Relaxed surfaces of CuGe2As3 (Cc)

Miller indices refer to the conventional cell with roughly a = 6.9 Å, b = 12.1 Å, c = 7.0 Å, beta = 109.4°. A slab's termination, or an adsorbate's site, needn't be the most stable one. Unless it was free, the lattice is the bulk crystal's, which may come from another functional.

A (010) slab with As10Ge6 beyond the crystal's formula (As34Cu8Ge22), relaxed in r2SCAN:
64
Lattice="6.8414 0 0 -2.3304 12.9585 0 0 0 30.1305" pbc="T T F"
As 1.194 5.693 7.276
As -0.935 6.93 7.604
As 3.04 2.057 7.651
Ge 1.282 3.566 8.43
Ge 4.453 12.681 8.727
Ge -0.142 9.2 8.77
As 0.213 12.818 8.762
As 2.315 9.082 9.042
Ge 4.453 3.19 9.309
As 4.591 5.731 9.32
Ge 2.21 6.734 9.258
As -0.263 2.118 9.367
Ge 3.666 0.067 11.002
Cu 1.057 3.353 10.954
As 3.602 12.113 11.047
As -1.258 8.938 11.067
Cu 3.334 9.781 11.076
As 3.307 2.514 11.333
As 1.279 5.666 11.275
Ge -0.993 6.515 11.313
As 0.121 2.424 12.94
As -0.04 12.19 12.942
Cu 0.085 0.07 12.978
As 2.37 8.857 13.008
Ge 0.092 9.693 12.998
Ge 4.709 3.283 13.16
As 4.501 5.732 13.22
Cu 2.288 6.539 13.197
As 3.5 12.182 14.889
Ge 1.177 3.284 14.977
Ge 1.132 12.937 15.011
As 3.523 2.476 15.136
As 1.229 5.777 15.129
As -1.049 9.015 15.13
Ge 3.396 9.688 15.068
Ge -1.141 6.524 15.214
Ge 0.16 0.01 16.899
As -0.038 2.463 16.935
Cu 4.608 3.305 17.025
Cu 0.027 9.781 17.083
As 0.096 12.133 17.09
As 4.658 5.623 17.229
Ge 2.382 6.464 17.224
As 2.239 8.955 17.175
As 3.28 12.209 18.743
As 3.579 2.423 18.921
Ge 1.304 3.258 18.854
As -0.95 8.841 19.018
Cu 3.368 0.095 19.099
Ge 3.629 9.769 19.09
As 1.031 5.682 19.151
Cu 5.617 6.514 19.172
As -0.289 11.805 20.664
As 0.041 2.451 20.831
Ge 4.425 12.876 20.772
Ge 4.504 3.456 20.953
As 4.615 5.799 21.201
Ge -0.089 9.423 21.339
As 2.513 9.549 21.325
Ge 2.152 5.905 21.446
Ge 3.572 0.277 21.662
As 3.013 11.738 22.431
As 1.36 3.613 22.567
As 3.477 2.356 22.897

A (010) slab with As8Ge4 beyond the crystal's formula (As32Cu8Ge20), relaxed in r2SCAN:
60
Lattice="6.8414 0 0 -2.3304 12.9585 0 0 0 30.1305" pbc="T T F"
As -1.471 8.544 7.693
As 2.615 12.029 7.664
Ge 3.559 9.984 8.528
Ge 2.372 6.136 8.745
As 4.971 6.311 8.745
As 0.378 12.083 8.959
Ge 6.537 0.215 9.209
Ge -0.012 9.646 9.341
As 5.739 2.539 9.474
As 2.07 8.474 9.466
As 3.704 2.337 10.864
Cu 0.548 3.389 10.911
Ge -0.798 6.481 10.998
As 1.463 5.51 11.055
Cu 3.412 9.695 11.053
Ge 1.378 12.81 11.169
As -1.168 8.918 11.347
As 3.634 12.019 11.293
As 4.654 5.625 12.915
As 0.213 2.314 12.976
Ge 4.741 3.101 12.985
Cu 2.447 6.446 12.977
As 2.465 8.802 13.036
As 0.015 12.155 13.144
Ge 0.219 9.7 13.174
Cu -2.193 12.948 13.166
As 1.334 5.644 14.884
Ge -1.036 6.394 14.986
Ge 3.532 9.701 15.044
As 3.624 2.467 15.117
Ge 1.228 3.148 15.054
As 3.583 12.198 15.098
As -0.961 8.903 15.157
Ge 1.208 12.94 15.166
Ge 2.502 6.434 16.896
As 4.758 5.556 17.033
As 2.326 8.896 17.029
Cu 4.713 3.203 17.066
Cu 0.132 9.713 17.051
As 0.085 2.388 17.156
As 0.178 12.045 17.21
Ge -2.137 12.837 17.205
As 1.112 5.666 18.729
As -0.89 8.786 18.923
As 3.728 2.26 18.977
Cu -1.146 6.453 19.024
Ge 3.687 9.555 19.008
Ge 1.464 3.231 19.069
Cu 2.792 0.154 19.289
As 3.663 12.05 19.319
As 4.349 5.192 20.579
Ge 2.271 6.365 20.747
As -1.16 12.232 20.731
Ge -0.356 9.905 21.039
As 2.661 8.788 21.195
Ge 4.639 2.853 21.311
As 0.4 3.031 21.319
Ge -1.013 6.701 21.556
As 0.8 5.258 22.381
As 4.856 8.695 22.515

A (010) slab with As2Ge2 beyond the crystal's formula (As14Cu4Ge10), relaxed in r2SCAN:
28
Lattice="6.8414 0 0 2.2555 6.4792 0 0 0 26.1253" pbc="T T F"
As 6.912 2.498 6.834
Ge 4.51 3.164 7.079
As 4.633 5.722 7.071
Ge 0.231 0.294 7.661
Cu 7.88 3.017 8.959
As 3.353 2.387 9.145
As 8.023 5.405 9.136
Ge 5.812 6.396 9.113
As 6.898 2.306 11.013
Cu 2.248 6.428 10.996
Ge 4.628 3.149 11.107
As 4.475 5.632 11.064
Ge 7.939 3.155 13.037
As 8.017 5.654 12.951
Ge 5.646 6.395 13.089
As 3.469 2.415 13.174
Ge 2.335 6.389 15.018
As 6.768 2.392 15.061
Cu 4.541 3.188 15.129
As 4.605 5.546 15.112
As 3.475 2.165 16.989
Ge 1.263 3.156 17.012
As 7.902 5.627 16.98
Cu 5.587 6.257 17.166
Ge 4.779 3.533 18.465
Ge 9.059 6.404 19.046
As 6.925 2.483 19.055
As 4.619 5.737 19.291

A (010) slab with As6Ge6 beyond the crystal's formula (As30Cu8Ge22), relaxed in r2SCAN:
60
Lattice="6.8414 0 0 -2.3304 12.9585 0 0 0 30.1305" pbc="T T F"
As -1.537 8.606 7.684
Ge 3.67 10.281 8.452
As 0.178 2.073 8.654
Ge 2.229 6.349 8.709
As 4.81 6.314 8.775
As 0.002 12.079 9.097
As 2.088 8.749 9.354
Ge -0.13 9.65 9.369
Ge 4.461 12.71 9.355
Ge 5.388 3.435 9.731
Cu 0.956 3.126 10.79
As 3.36 2.367 10.973
As 1.316 5.522 10.951
Ge -0.956 6.443 10.999
Cu 3.359 9.709 11.101
Ge 1.126 12.86 11.173
As -1.265 8.882 11.359
As 3.4 12.037 11.411
As 0.066 2.34 12.921
As 4.502 5.608 12.925
Cu 2.278 6.397 12.927
Ge 4.577 3.1 13.012
As 2.331 8.754 13.011
Cu 0.009 0.027 13.228
Ge 0.095 9.656 13.189
As -0.132 12.117 13.184
As 1.196 5.612 14.862
Ge 1.076 3.114 15.024
Ge 5.668 6.349 14.999
Ge 3.389 9.644 15.031
As 3.466 2.419 15.142
As 3.418 12.143 15.107
As -1.107 8.852 15.159
Ge 1.048 12.889 15.206
Ge 2.384 6.406 16.873
As 2.185 8.873 17.018
Cu 0.004 9.745 17.012
As -0.072 2.373 17.13
Cu 4.538 3.16 17.1
As 4.628 5.512 17.055
Ge -2.305 12.831 17.201
As 0.021 12.064 17.275
As 1.021 5.649 18.715
As -1.145 8.805 18.808
Ge 1.317 3.213 19.043
Cu 5.641 6.466 18.979
Ge 3.423 9.626 19.039
As 3.592 2.291 19.086
As 3.317 12.103 19.244
Cu 0.911 12.859 19.392
Ge 0.859 0.202 20.451
As 4.385 5.472 20.712
Ge 2.162 6.376 20.727
Ge -0.073 9.47 20.853
As 2.298 8.797 21.093
As 0.237 3.009 21.255
Ge 4.485 3.063 21.359
As 0.153 11.801 21.546
Ge -0.898 6.991 21.701
As 0.75 5.296 22.385

A (010) slab with As8Ge6 beyond the crystal's formula (As32Cu8Ge22), relaxed in r2SCAN:
62
Lattice="6.8414 0 0 -2.3304 12.9585 0 0 0 30.1305" pbc="T T F"
As 2.562 11.985 7.613
As 5.274 8.521 7.668
Ge 3.457 9.922 8.476
As 0.334 2.304 8.682
Ge 2.22 6.085 8.794
As 4.85 6.201 8.868
As 0.233 12.041 8.931
Ge 4.265 12.956 9.131
Ge -0.117 9.601 9.318
As 1.978 8.452 9.499
Ge 5.456 3.518 9.759
As 3.425 2.394 10.936
Cu 1.021 3.147 10.874
Cu 3.299 9.746 11.046
As 1.338 5.513 11.112
Ge -0.917 6.477 11.067
Ge 1.238 12.858 11.105
As -1.285 8.935 11.34
As 3.52 12.083 11.289
As 0.107 2.364 12.96
Ge 4.627 3.142 12.993
As 4.529 5.651 12.979
Cu 2.32 6.475 13.014
As 2.357 8.829 13.029
As -0.083 12.165 13.108
Cu 0.05 0.038 13.166
Ge 0.101 9.707 13.169
As 1.221 5.669 14.925
Ge 1.123 3.17 15.033
Ge -1.148 6.41 15.036
As 3.511 2.47 15.105
Ge 3.419 9.699 15.06
As 3.472 12.191 15.068
Ge 1.099 12.941 15.132
As -1.069 8.912 15.164
Ge 2.385 6.451 16.941
Cu 4.595 3.233 17.042
Cu 0.038 9.761 17.037
As -0.03 2.421 17.113
As 4.645 5.584 17.094
As 2.224 8.912 17.061
As 0.067 12.089 17.179
Ge -2.25 12.876 17.161
As 1 5.695 18.777
As 3.618 2.267 18.949
As -1.015 8.842 18.9
Ge 1.365 3.24 19.021
Cu 5.581 6.503 19.084
Ge 3.543 9.61 19.065
As 3.384 12.113 19.214
Cu 0.977 12.862 19.275
Ge 0.906 0.275 20.38
As 4.265 5.194 20.619
Ge 2.169 6.344 20.808
Ge -0.279 9.698 21.062
As 0.296 2.924 21.217
As 2.527 8.78 21.232
Ge 4.505 2.808 21.273
As 0.287 12.023 21.473
Ge -1.101 6.655 21.659
As 0.719 5.251 22.447
As 4.85 8.705 22.562

A (010) slab with As10Ge2 beyond the crystal's formula (As34Cu8Ge18), relaxed in r2SCAN:
60
Lattice="6.8414 0 0 -2.3304 12.9585 0 0 0 30.1305" pbc="T T F"
As 0.149 6.509 7.179
As -1.226 8.504 7.578
As 2.458 11.385 7.893
As 5.005 6.378 8.666
Ge 2.136 6.824 8.715
As 0.183 12.135 9.057
As 2.389 9.31 9.331
Ge 4.13 12.73 9.259
As 5.869 2.205 9.393
Ge 0.006 9.704 9.381
Cu 0.668 3.338 10.725
As 3.805 2.281 10.826
As 1.475 5.608 10.815
Ge -0.765 6.488 10.966
Ge 1.318 12.794 11.238
As -1.136 8.899 11.347
Cu 3.48 9.637 11.363
As 3.558 11.956 11.477
As 4.659 5.561 12.826
As 0.342 2.323 12.882
Cu 2.436 6.346 12.857
Ge 4.839 3.041 12.958
As 2.415 8.703 13.185
Ge 0.209 9.668 13.216
As -0.001 12.129 13.226
Cu 0.138 0.022 13.251
As 1.341 5.596 14.809
Ge -1.033 6.35 14.883
Ge 1.271 3.098 15.032
As 3.684 2.413 15.118
Ge 3.514 9.663 15.114
As -0.991 8.851 15.164
As 3.615 12.16 15.183
Ge 1.229 12.891 15.24
Ge 2.518 6.423 16.808
As 4.734 5.461 16.866
Cu 0.105 9.732 17.032
Cu 4.73 3.104 17.129
As 2.285 8.884 17.065
As 0.119 2.313 17.159
As 0.272 12.045 17.343
Ge -2.066 12.765 17.306
As 1.167 5.638 18.671
Cu -1.058 6.41 18.698
As -0.986 8.731 18.808
Ge 1.522 3.225 19.023
Ge 3.615 9.553 19.039
As 3.765 2.323 19.163
Cu 2.935 0.082 19.497
As 3.777 12.007 19.463
As 4.697 6.008 20.731
Ge 2.311 6.397 20.669
As -0.982 11.882 20.869
Ge -0.421 9.428 21.047
As 2.482 8.796 21.178
As 0.458 3.05 21.317
Ge 4.432 3.511 21.268
As 4.713 7.985 22.307
As 1.084 5.15 22.442
As 2.455 3.143 22.801

A (010) slab with As7Cu3 beyond the crystal's formula (As34Cu12Ge18), relaxed in r2SCAN:
64
Lattice="6.8414 0 0 -2.3304 12.9585 0 0 0 31.8816" pbc="T T F"
As 4.19 7.352 8.508
As 0.242 12.167 8.491
As 0.237 2.547 8.929
As 2.257 8.611 9.321
Ge 0.686 0.186 9.427
As 3.591 5.224 9.369
Cu 0.319 10.061 9.442
Cu 4.942 3.245 9.62
As 1.426 5.73 10.623
Cu 5.063 6.647 10.701
Cu 0.926 12.835 10.696
As 3.351 12.227 10.88
Ge 1.23 3.254 11.021
As -1.016 8.873 10.953
Ge 3.53 9.756 11.01
As 3.456 2.23 11.094
As 4.665 5.679 12.841
Ge 2.291 6.472 12.838
As 0.055 12.162 12.839
Ge 4.607 3.155 13.01
Ge 0.039 9.659 13.02
Ge 4.501 12.947 12.952
As 0.138 2.473 13.102
As 2.421 8.957 13.09
As 1.316 5.621 14.903
Ge -0.952 6.443 14.887
Ge 1.255 12.919 14.905
Cu 1.206 3.283 15.028
As -1.19 8.92 15.025
Cu 3.452 9.773 15.018
As 3.528 12.107 15.008
As 3.411 2.451 15.052
As 4.545 5.673 16.824
Cu 2.343 6.523 16.812
Cu 0.06 0.056 16.904
As 2.395 8.86 16.896
As -0.07 12.178 16.861
As 0.193 2.391 16.957
Ge 4.762 3.195 16.991
Ge 0.126 9.687 16.982
As 1.305 5.717 18.751
Ge -1.078 6.419 18.836
As 3.508 12.196 18.818
Ge 3.373 9.71 18.945
Ge 1.134 12.875 18.9
As 3.536 2.442 19.042
Ge 1.162 3.235 19.031
As -1.073 8.922 19.041
Ge 2.407 6.515 20.837
As -0.012 11.948 20.819
Ge 0.094 0.014 20.895
As 4.706 5.637 20.904
As 2.223 8.984 21.01
Cu 3.939 3.417 21.175
Cu -0.2 9.589 21.186
As 0.299 2.504 21.256
Cu 3.806 0.01 22.289
Cu -0.806 6.837 22.411
As 2.469 1.999 22.512
As 1.121 5.357 22.51
Ge 4.059 9.905 22.474
As 3.607 12.264 22.985
As 3.062 4.134 23.361
As -0.887 8.928 23.393

A (010) slab with AsCu beyond the crystal's formula (As16Cu6Ge10), relaxed in r2SCAN:
32
Lattice="6.8414 0 0 2.2555 6.4792 0 0 0 28.0177" pbc="T T F"
As 4.684 5.39 6.793
As 7.079 2.374 6.889
Ge 0.579 0.059 7.561
Cu 4.983 3.197 7.558
Cu 5.409 6.407 8.827
As 3.414 2.306 9.028
Ge 1.138 3.189 8.977
As 7.789 5.675 8.98
As 4.513 5.673 10.938
Ge 4.482 3.155 11.031
Ge 8.954 6.424 11.035
As 6.855 2.437 11.084
Cu 7.886 3.248 13.021
Ge 5.697 6.415 13
As 3.255 2.427 13.056
As 7.972 5.587 13.095
As 6.844 2.347 14.923
Cu 6.758 0.008 14.996
Ge 4.57 3.175 15.018
As 4.382 5.666 14.962
As 7.982 5.677 16.934
Ge 7.826 3.185 16.982
Ge 5.609 6.395 16.987
As 3.385 2.433 17.08
As 6.661 2.436 19.037
As 4.542 5.545 18.99
Ge 2.265 6.429 19.041
Cu 4.281 3.168 19.19
Ge 1.707 3.299 20.456
Cu 6.11 6.437 20.46
As 8.206 5.614 21.129
As 3.556 2.151 21.225

A (010) slab with As4Ge6 beyond the crystal's formula (As28Cu8Ge22), relaxed in r2SCAN:
58
Lattice="6.8414 0 0 -2.3304 12.9585 0 0 0 30.0226" pbc="T T F"
Ge 3.994 10.278 8.523
As 0.099 2.241 8.589
Ge 2.142 6.112 8.759
As 4.705 5.654 9.005
As 2.142 8.747 8.988
Ge -0.217 9.7 9.06
As 0.044 12.165 9.057
Ge 4.501 12.807 9.226
Ge 5.108 3.314 9.591
Cu 0.818 3.204 10.726
Cu 3.331 9.723 10.898
As 3.264 2.44 11.007
As 1.279 5.552 11.038
Ge -0.994 6.371 11.063
As -1.263 8.855 11.136
Ge 1.17 12.895 11.118
As 3.44 12.064 11.27
As 0.035 2.347 12.866
As 2.327 8.779 12.862
Ge 4.579 3.159 13.022
As 4.49 5.645 13.034
Cu 2.274 6.439 12.973
Ge 0.065 9.624 13.032
Cu 0.009 0.028 13.141
As -0.137 12.112 13.082
Ge 1.079 3.153 14.933
As 1.201 5.65 14.908
Ge 3.364 9.619 14.919
As 3.388 12.121 14.995
As 3.447 2.424 15.092
Ge 5.673 6.367 15.078
As -1.114 8.87 15.056
Ge 1.026 12.884 15.12
As 2.179 8.864 16.946
Cu 0 9.743 16.914
As -0.081 2.411 16.988
Cu 4.542 3.204 17.023
Ge 2.368 6.375 16.96
Ge -2.308 12.885 17.037
As 4.635 5.545 17.144
As -0.014 12.061 17.178
As -1.098 8.828 18.776
As 1.04 5.62 18.865
Ge 3.473 9.65 18.92
As 3.557 2.31 18.963
Ge 1.286 3.137 18.95
As 3.224 12.155 19.047
Cu 5.631 6.482 19.115
Cu 0.782 12.923 19.313
Ge 0.566 0.081 20.446
Ge -0.041 9.56 20.824
Ge 2.081 6.446 20.949
As 0.149 2.424 21.012
As 4.439 5.495 21.017
As 2.344 8.911 20.977
Ge 4.422 2.869 21.246
Ge -0.55 7.019 21.496
As 0.064 11.961 21.45

A (010) slab with As8Ge4 beyond the crystal's formula (As14Cu2Ge8), relaxed in r2SCAN:
24
Lattice="6.8414 0 0 2.2555 6.4792 0 0 0 27.9758" pbc="T T F"
As 2.519 1.838 7.616
Ge 4.403 3.12 8.816
As 4.254 6.328 8.988
As 7.373 1.853 9.079
As 8.066 5.626 10.802
Ge 3.453 0.088 11.016
As 3.726 2.552 11.133
Ge 1.336 3.118 11.093
Ge 2.397 6.345 12.921
As 4.725 5.682 13.039
As 6.855 2.369 13.055
Cu 4.718 3.348 13.092
Cu 3.59 0.108 14.884
As 3.597 2.442 14.937
As 7.982 5.609 14.921
Ge 1.269 3.105 15.055
As 4.854 5.792 16.843
Ge 2.463 6.357 16.882
Ge 4.581 3.328 16.959
As 6.938 2.386 17.173
As 8.5 5.093 18.897
As 3.126 3.089 18.988
Ge 5.531 6.36 19.16
As 3.647 5.078 20.36

A (010) slab with As5Cu3 beyond the crystal's formula (As32Cu12Ge18), relaxed in r2SCAN:
62
Lattice="6.8414 0 0 -2.3304 12.9585 0 0 0 28.0177" pbc="T T F"
As 0.193 11.918 6.581
As 0.359 2.386 6.815
As 2.31 8.567 7.309
Ge 0.752 0.091 7.506
Cu 0.381 9.823 7.508
Cu 5.098 2.575 7.674
As 3.125 6.346 7.659
Cu 0.877 12.854 8.718
As 1.034 5.729 8.893
As 3.311 12.177 8.898
Ge 1.129 3.237 8.957
Cu 5.215 6.519 8.996
As -1.047 8.779 9.014
Ge 3.538 9.711 9.04
As 3.354 2.264 9.093
As 0.012 12.095 10.874
As 4.525 5.57 11.006
Ge 2.131 6.385 11.032
Ge 4.446 12.866 10.988
As 0.053 2.403 11.064
Ge 4.508 3.074 11.051
As 2.363 8.874 11.124
Ge -0.008 9.596 11.056
Cu 1.078 3.186 13.014
Ge -1.097 6.339 13.041
As 3.45 12.028 13.05
Ge 1.165 12.826 12.957
As 3.29 2.351 13.055
As 1.174 5.518 13.105
As -1.252 8.83 13.069
Cu 3.387 9.684 13.073
As 0.037 2.285 14.917
As -0.144 12.069 14.916
Ge 4.604 3.095 15.007
As 4.437 5.589 15
Cu 2.234 6.444 14.981
As 2.334 8.78 14.966
Ge 0.05 9.587 15.038
Cu 4.485 12.901 14.971
As 1.217 5.623 16.92
As 3.451 12.124 16.927
Ge 1.063 12.791 16.935
As 3.389 2.325 17.033
Ge 0.993 3.133 16.994
Ge 5.691 6.35 16.998
Ge 3.329 9.629 17.025
As -1.107 8.856 17.129
As -0.096 11.981 18.891
As 4.652 5.528 19.038
Ge 2.396 6.46 19.002
Ge -2.321 12.956 19.039
As -0.092 2.488 19.135
Cu 4.061 3.27 19.052
As 2.183 8.93 19.11
Cu -0.244 9.617 19.285
Cu 1.647 12.302 20.31
As 1.986 3.092 20.394
Cu -0.753 6.572 20.536
Ge 4.132 9.811 20.498
As 1.177 5.321 20.744
As 3.745 12.108 21.179
As -0.933 8.687 21.419

A (010) slab with AsCu3 beyond the crystal's formula (As28Cu12Ge18), relaxed in r2SCAN:
58
Lattice="6.8414 0 0 -2.3304 12.9585 0 0 0 28.0177" pbc="T T F"
As 0.376 2.288 6.864
As 0.231 11.702 6.931
Ge 0.751 0.026 7.665
Cu 5.109 2.409 7.731
Cu 0.661 9.747 8.129
As 1.19 5.738 8.729
Ge 3.102 9.736 8.769
Cu 0.892 12.909 8.877
Ge 1.089 3.305 8.98
As -1.351 8.833 9.013
As 3.302 12.208 9.037
As 3.32 2.323 9.138
Cu -0.871 6.572 9.409
Ge 2.027 6.438 10.9
As 4.449 5.705 10.956
As 2.218 8.946 11.029
Ge -0.182 9.667 11.014
As -0.048 12.176 10.981
Ge 6.745 0.007 11.085
As 0.029 2.498 11.105
Ge 4.493 3.192 11.062
As 1.114 5.64 13.038
Ge 5.661 6.419 13.001
As -1.389 8.912 13.036
Cu 3.248 9.757 12.986
Ge 1.134 12.931 13.024
As 3.266 2.461 13.082
Cu 1.055 3.292 13.061
As 3.405 12.095 13.12
As 2.235 8.834 14.887
Cu 6.778 0.067 15.009
As 0.031 2.415 14.985
Ge 4.574 3.178 15.05
As 4.321 5.663 14.959
Cu 2.109 6.495 14.982
Ge -0.032 9.688 14.964
As -0.188 12.185 14.965
Ge 3.261 9.717 16.92
As 3.412 12.206 16.943
As 1.091 5.703 16.958
Ge 5.53 6.433 16.969
As -1.198 8.937 17.015
Ge 1.04 12.901 16.992
As 3.349 2.46 17.09
Ge 0.925 3.191 17.128
Cu 4.871 3.344 18.629
As -0.134 12.032 18.914
As 4.351 5.597 18.97
As 2.153 8.959 18.968
Ge 6.808 0.054 19.067
Cu -0.257 9.659 19.127
Ge 1.959 6.488 19.218
As 0.082 2.49 19.3
Cu -0.473 6.463 19.875
Ge 4.115 9.725 20.345
Cu 1.654 12.125 20.321
As -0.918 8.425 21.055
As 3.765 11.98 21.178
